Relaxed structures: Fm-3m PbSe(100) on P42/mnm GeO2(100)

2 cells of PbSe(100) on 3 of GeO2(100), with [011] along [010]; the film is strained by +1.2% and −0.7% in the plane and +0.2% along its normal. The learned potential PET-MAD placed the film on the substrate, for up to three pairs of terminations. DFT then relaxed up to 6 Å on each side of the interface, with the rest of the substrate held and the rest of the film rigid, and the same atoms of each slab alone.

The strained slab of Fm-3m PbSe(100) alone (16 Pb and 16 Se atoms), relaxed in r2SCAN+rVV10:
32
Lattice="0 4.3996 0 -8.6258 0 0 0 0 34.56" pbc="T T F"
Se -5.026 1.478 6.575
Se -0.713 1.478 6.575
Pb -7.184 3.589 6.615
Pb -2.872 3.59 6.619
Pb -5.026 1.447 9.482
Pb -0.715 1.447 9.483
Se -7.183 3.661 9.495
Se -2.87 3.661 9.496
Se -5.024 1.446 12.662
Se -0.711 1.446 12.662
Pb -7.181 3.645 12.662
Pb -2.868 3.645 12.662
Pb -5.024 1.446 15.739
Pb -0.711 1.446 15.739
Se -7.181 3.645 15.739
Se -2.868 3.645 15.739
Se -5.024 1.446 18.817
Se -0.711 1.446 18.817
Pb -7.181 3.645 18.817
Pb -2.868 3.645 18.817
Pb -5.024 1.446 21.895
Pb -0.711 1.446 21.895
Se -7.181 3.645 21.895
Se -2.868 3.645 21.895
Se -5.028 1.441 25.092
Se -0.715 1.441 25.092
Pb -7.183 3.645 25.102
Pb -2.87 3.645 25.102
Pb -5.031 1.446 27.975
Pb -0.718 1.446 27.975
Se -7.185 3.637 27.995
Se -2.872 3.637 27.995
